Relaxed structures: Pnma Ni2Si(100) on I4/mmm MoSi2(001)

2 cells of Ni2Si(100) on 5 of MoSi2(001), with [010] along [120]; the film is strained by +2.2% and −3.3% in the plane and +1.1% along its normal. The learned potential PET-MAD placed the film on the substrate, for up to three pairs of terminations. DFT then relaxed up to 6 Å on each side of the interface, with the rest of the substrate held and the rest of the film rigid, and the same atoms of each slab alone.

The strained slab of Pnma Ni2Si(100) alone (40 Ni and 20 Si atoms), relaxed in r2SCAN+rVV10:
60
Lattice="3.1979 6.3958 0 -6.3958 3.1979 0 0 0 25.6" pbc="T T F"
Ni -3.706 3.371 7.123
Ni -2.109 6.569 7.123
Ni 0.108 3.463 7.421
Ni 1.706 6.659 7.421
Si 0.428 1.303 7.942
Si 2.029 4.5 7.944
Si -1.932 4.483 7.961
Si -0.334 7.68 7.961
Ni -4.039 5.534 8.234
Ni -2.439 8.734 8.234
Ni -1.636 2.335 8.684
Ni -0.037 5.533 8.685
Ni -3.831 3.433 9.489
Ni -2.234 6.631 9.489
Ni 0.681 3.175 9.855
Ni 2.28 6.372 9.855
Ni -1.596 4.314 10.339
Ni 0.003 7.512 10.339
Si -3.693 5.362 10.645
Si -2.094 8.56 10.645
Si -1.223 2.128 10.915
Si 0.376 5.326 10.916
Ni -5.584 4.308 11.337
Ni -3.985 7.506 11.337
Ni -3.268 3.153 11.871
Ni -1.67 6.351 11.871
Ni 0.075 3.477 12.304
Ni 1.674 6.675 12.304
Ni -4.012 5.518 12.953
Ni -2.413 8.716 12.953
Si -1.942 4.489 13.158
Si -0.343 7.687 13.158
Si 0.456 1.29 13.56
Si 2.055 4.488 13.56
Ni -1.618 2.323 13.773
Ni -0.019 5.521 13.773
Ni -3.854 3.442 14.329
Ni -2.256 6.64 14.329
Ni 0.597 3.218 14.779
Ni 2.195 6.416 14.779
Ni -1.605 4.319 15.436
Ni -0.006 7.517 15.436
Si -3.677 5.354 15.571
Si -2.078 8.552 15.571
Si -1.296 2.167 16.088
Ni -5.6 4.317 16.1
Si 0.303 5.365 16.088
Ni -4.001 7.515 16.1
Ni -3.405 3.222 16.83
Ni -1.806 6.42 16.83
Ni 0.291 3.372 17.273
Ni 1.89 6.57 17.273
Ni -3.955 5.497 17.839
Ni -2.356 8.695 17.839
Si -1.883 4.457 17.992
Si -0.284 7.655 17.992
Si 0.475 1.282 18.392
Ni -1.575 2.305 18.424
Si 2.074 4.48 18.392
Ni 0.024 5.503 18.424

The interface (15 Mo, 40 Ni and 50 Si atoms), relaxed in r2SCAN+rVV10:
105
Lattice="3.1979 6.3958 0 -6.3958 3.1979 0 0 0 38.4" pbc="T T F"
Si -1.597 1.596 7.619
Si -4.794 4.794 7.619
Si -1.597 4.794 7.619
Si 1.601 4.794 7.619
Si -1.596 7.992 7.619
Mo -3.198 3.196 8.859
Mo 0 3.196 8.859
Mo -3.198 6.394 8.859
Mo 0 6.394 8.859
Mo 3.198 6.394 8.859
Si -1.599 1.598 10.115
Si -4.796 4.795 10.115
Si -1.599 4.795 10.115
Si 1.599 4.795 10.115
Si -1.598 7.993 10.115
Si 0 0 11.418
Si -3.198 3.198 11.418
Si 0 3.198 11.418
Si -3.198 6.396 11.418
Si 0 6.396 11.418
Mo -1.599 1.599 12.69
Mo -4.797 4.797 12.69
Mo -1.599 4.797 12.69
Mo 1.599 4.797 12.69
Mo -1.599 7.995 12.69
Si 0.005 0.014 13.997
Si -3.2 3.199 13.988
Si 0.003 3.199 13.996
Si -3.205 6.393 13.965
Si -0.002 6.398 13.982
Si -1.598 1.605 15.325
Si -4.813 4.814 15.342
Si -1.623 4.79 15.282
Si 1.625 4.821 15.291
Si -1.596 7.991 15.301
Mo -3.21 6.414 16.529
Mo -0.008 6.377 16.548
Mo -3.219 3.18 16.595
Mo 0 3.242 16.585
Mo -6.359 3.229 16.667
Si -1.757 4.779 17.748
Si -1.594 1.611 17.833
Si 1.627 4.84 17.778
Si -1.633 7.83 17.823
Si -4.668 5.053 18.014
Ni -4.478 3.129 19.165
Ni -0.222 5.139 19.267
Ni -2.664 6.304 19.264
Si -0.158 0.923 19.856
Ni -2.174 2.027 19.962
Si 1.646 4.129 20.053
Si -2.339 4.234 20.31
Si -0.845 7.259 20.347
Ni -4.574 5.16 20.524
Ni -2.888 8.409 20.671
Ni -0.332 3.217 21.126
Ni 1.179 6.253 21.161
Ni -3.842 2.892 21.622
Ni -2.351 6.094 21.7
Ni 0.248 0.816 22.192
Ni 1.831 4.021 22.305
Si -1.803 1.857 22.393
Si -0.253 5.058 22.456
Si -4.215 5.032 22.81
Si -2.615 8.257 22.89
Ni -2.139 4.007 23.072
Ni -0.538 7.215 23.051
Ni 0.101 2.862 23.635
Ni 1.71 6.11 23.639
Ni -4.428 3.169 24.095
Ni -2.855 6.354 24.12
Ni -2.176 2.027 24.727
Ni -0.577 5.225 24.727
Si -0.105 0.998 24.931
Si 1.494 4.196 24.931
Si -2.504 4.195 25.333
Si -0.905 7.393 25.333
Ni -4.575 5.226 25.535
Ni -2.976 8.424 25.535
Ni -0.417 3.147 26.092
Ni 1.182 6.345 26.092
Ni -3.966 2.925 26.573
Ni -2.367 6.123 26.573
Ni 0.213 0.837 27.176
Ni 1.812 4.035 27.176
Si -1.866 1.876 27.308
Si -0.267 5.074 27.308
Ni -2.21 4.047 27.926
Si -4.291 5.09 27.861
Ni -0.611 7.245 27.926
Si -2.692 8.288 27.861
Ni 0.036 2.924 28.538
Ni 1.635 6.122 28.538
Ni -4.4 3.147 29.073
Ni -2.801 6.345 29.073
Ni -2.243 2.067 29.537
Ni -0.644 5.265 29.537
Si -0.256 1.075 30.138
Si 1.343 4.273 30.138
Si -2.577 4.236 30.243
Ni -4.655 5.273 30.237
Si -0.978 7.433 30.243
Ni -3.056 8.471 30.237
Ni -0.56 3.225 30.873
Ni 1.039 6.423 30.873

The strained slab of Pnma Ni2Si(100) alone (40 Ni and 20 Si atoms), relaxed in r2SCAN+rVV10:
60
Lattice="3.1979 6.3958 0 -6.3958 3.1979 0 0 0 25.6" pbc="T T F"
Ni -4.568 3.29 6.986
Ni -2.969 6.488 6.986
Si -0.157 1.085 7.63
Ni -2.245 2.129 7.647
Si -2.654 4.332 7.626
Si 1.441 4.283 7.63
Ni -0.646 5.327 7.647
Si -1.055 7.53 7.626
Ni -4.646 5.328 8.315
Ni -3.047 8.526 8.315
Ni -0.427 3.219 8.818
Ni 1.171 6.416 8.818
Ni -3.917 2.964 9.347
Ni -2.318 6.162 9.347
Ni 0.2 0.907 9.944
Ni 1.799 4.104 9.944
Si -1.89 1.951 10.062
Si -0.291 5.149 10.062
Si -4.214 5.112 10.502
Si -2.615 8.31 10.502
Ni -2.163 4.086 10.771
Ni -0.565 7.284 10.771
Ni 0.079 2.967 11.32
Ni 1.678 6.165 11.32
Ni -4.462 3.237 11.802
Ni -2.863 6.435 11.802
Ni -2.186 2.096 12.403
Ni -0.587 5.294 12.403
Si -0.116 1.067 12.607
Si 1.483 4.265 12.607
Si -2.515 4.264 13.009
Si -0.916 7.462 13.009
Ni -4.585 5.295 13.212
Ni -2.986 8.493 13.212
Ni -0.428 3.217 13.769
Ni 1.171 6.415 13.769
Ni -3.977 2.995 14.25
Ni -2.378 6.193 14.25
Ni 0.202 0.906 14.853
Ni 1.801 4.104 14.853
Si -1.877 1.945 14.985
Si -0.278 5.143 14.985
Si -4.302 5.159 15.538
Si -2.703 8.357 15.538
Ni -2.221 4.116 15.602
Ni -0.622 7.314 15.602
Ni 0.026 2.993 16.215
Ni 1.625 6.191 16.215
Ni -4.411 3.216 16.75
Ni -2.812 6.414 16.75
Ni -2.253 2.137 17.213
Ni -0.654 5.335 17.213
Si -0.267 1.144 17.815
Si 1.332 4.342 17.815
Si -2.587 4.305 17.919
Ni -4.665 5.342 17.914
Si -0.988 7.503 17.919
Ni -3.066 8.54 17.914
Ni -0.57 3.294 18.55
Ni 1.029 6.492 18.55

The interface (15 Mo, 40 Ni and 50 Si atoms), relaxed in r2SCAN+rVV10:
105
Lattice="3.1979 6.3958 0 -6.3958 3.1979 0 0 0 36" pbc="T T F"
Si -1.597 1.596 6.514
Si -4.794 4.794 6.514
Si -1.597 4.794 6.514
Si 1.601 4.794 6.514
Si -1.596 7.992 6.514
Mo -3.198 3.196 7.753
Mo 0 3.196 7.753
Mo -3.198 6.394 7.753
Mo 0 6.394 7.753
Mo 3.198 6.394 7.753
Si -1.599 1.598 9.009
Si -4.796 4.795 9.009
Si -1.599 4.795 9.009
Si 1.599 4.795 9.009
Si -1.598 7.993 9.009
Si 0 0 10.313
Si -3.198 3.198 10.313
Si 0 3.198 10.313
Si -3.198 6.396 10.313
Si 0 6.396 10.313
Mo -1.599 1.599 11.584
Mo -4.797 4.797 11.584
Mo -1.599 4.797 11.584
Mo 1.599 4.797 11.584
Mo -1.599 7.995 11.584
Si -0.007 0.008 12.866
Si -3.2 3.194 12.869
Si 0.003 3.198 12.87
Si -3.205 6.397 12.879
Si -0.001 6.4 12.882
Si -1.606 1.603 14.201
Si -4.79 4.78 14.186
Si -1.607 4.803 14.178
Si 1.604 4.807 14.206
Si -1.623 7.998 14.215
Mo -3.228 3.177 15.418
Mo 0.045 3.201 15.449
Mo -0.026 0.038 15.52
Mo -0.004 6.459 15.53
Mo -3.213 6.37 15.556
Si -1.542 4.643 16.596
Si 1.53 4.938 16.736
Si -1.456 1.78 16.817
Si -4.742 4.685 16.753
Si -1.837 7.959 16.792
Ni -3.334 2.09 18.007
Si -6.201 3.331 18.211
Si -4.043 6.482 18.202
Ni 0.137 2.488 18.439
Si 0.019 6.321 18.352
Ni -2.051 5.576 18.453
Si -1.921 3.444 19.006
Ni 1.812 5.253 19.02
Ni -4.215 4.322 19.11
Ni -2.163 7.758 19.347
Ni -1.807 1.267 19.786
Ni -0.309 4.62 20.025
Ni -4.395 6.598 20.535
Si -3.874 2.466 20.631
Ni -6.052 3.395 20.558
Si -2.371 5.593 20.728
Si 0.054 2.39 20.874
Si 1.634 5.579 21.252
Ni -0.423 6.696 21.339
Ni -1.966 3.395 21.381
Ni -4.243 4.537 21.87
Ni -2.638 7.72 21.92
Ni -1.262 1.122 22.363
Ni 0.276 4.207 22.401
Ni -3.576 2.218 22.964
Ni -1.966 5.405 22.991
Si -5.639 3.245 23.169
Si -4.04 6.428 23.178
Si -1.638 3.245 23.597
Si -0.039 6.443 23.597
Ni 0.429 2.207 23.8
Ni 2.028 5.405 23.8
Ni -3.73 4.268 24.408
Ni -2.131 7.465 24.408
Ni -1.835 1.341 24.839
Ni -0.236 4.539 24.839
Ni -5.968 3.403 25.424
Ni -4.369 6.601 25.424
Si -3.911 2.371 25.697
Si -2.312 5.569 25.697
Si 0.131 2.354 26.091
Si 1.73 5.552 26.091
Ni -1.965 3.4 26.301
Ni -0.366 6.598 26.301
Ni -4.232 4.534 26.867
Ni -2.633 7.732 26.867
Ni -1.363 1.103 27.229
Ni 0.236 4.3 27.229
Ni -3.536 2.189 27.945
Ni -1.937 5.387 27.945
Ni 0.458 2.192 28.502
Ni 2.057 5.39 28.502
Si -5.568 3.207 28.566
Si -3.969 6.405 28.566
Si -1.642 3.242 28.665
Si -0.043 6.44 28.665
Ni -3.676 4.258 29.243
Ni -2.077 7.455 29.243
Ni -1.546 1.196 29.567
Ni 0.052 4.393 29.567

The strained slab of Pnma Ni2Si(100) alone (40 Ni and 20 Si atoms), relaxed in r2SCAN+rVV10:
60
Lattice="3.1979 6.3958 0 -6.3958 3.1979 0 0 0 25.6" pbc="T T F"
Si -5.797 3.361 7.107
Si -4.199 6.559 7.107
Ni -3.695 2.309 7.177
Ni -2.096 5.508 7.177
Si -1.775 3.348 7.595
Si -0.175 6.546 7.594
Ni 0.298 2.312 7.704
Ni 1.898 5.51 7.704
Ni -3.937 4.429 8.253
Ni -2.338 7.627 8.254
Ni -1.859 1.392 8.762
Ni -0.26 4.59 8.761
Ni -6.022 3.473 9.437
Ni -4.423 6.671 9.437
Si -3.948 2.436 9.519
Si -2.349 5.634 9.519
Si 0.027 2.447 9.952
Si 1.626 5.645 9.952
Ni -2.039 3.481 10.187
Ni -0.441 6.679 10.187
Ni -4.257 4.588 10.791
Ni -2.658 7.786 10.791
Ni -1.333 1.129 11.251
Ni 0.267 4.327 11.251
Ni -3.606 2.263 11.828
Ni -2.007 5.461 11.828
Si -5.673 3.297 12.035
Si -4.074 6.495 12.035
Si -1.674 3.302 12.458
Si -0.075 6.5 12.458
Ni 0.394 2.265 12.661
Ni 1.992 5.463 12.661
Ni -3.766 4.325 13.27
Ni -2.167 7.523 13.27
Ni -1.871 1.399 13.7
Ni -0.272 4.596 13.7
Ni -6.004 3.461 14.285
Ni -4.405 6.659 14.285
Si -3.947 2.428 14.558
Si -2.348 5.626 14.558
Si 0.095 2.412 14.952
Si 1.694 5.61 14.952
Ni -2.001 3.458 15.162
Ni -0.402 6.656 15.162
Ni -4.268 4.592 15.728
Ni -2.669 7.79 15.728
Ni -1.399 1.16 16.09
Ni 0.2 4.358 16.09
Ni -3.572 2.247 16.806
Ni -1.973 5.445 16.806
Ni 0.422 2.25 17.363
Si -5.604 3.265 17.427
Ni 2.021 5.448 17.363
Si -4.005 6.463 17.427
Si -1.678 3.3 17.526
Si -0.079 6.498 17.526
Ni -3.712 4.315 18.104
Ni -2.113 7.513 18.104
Ni -1.582 1.253 18.428
Ni 0.016 4.451 18.428
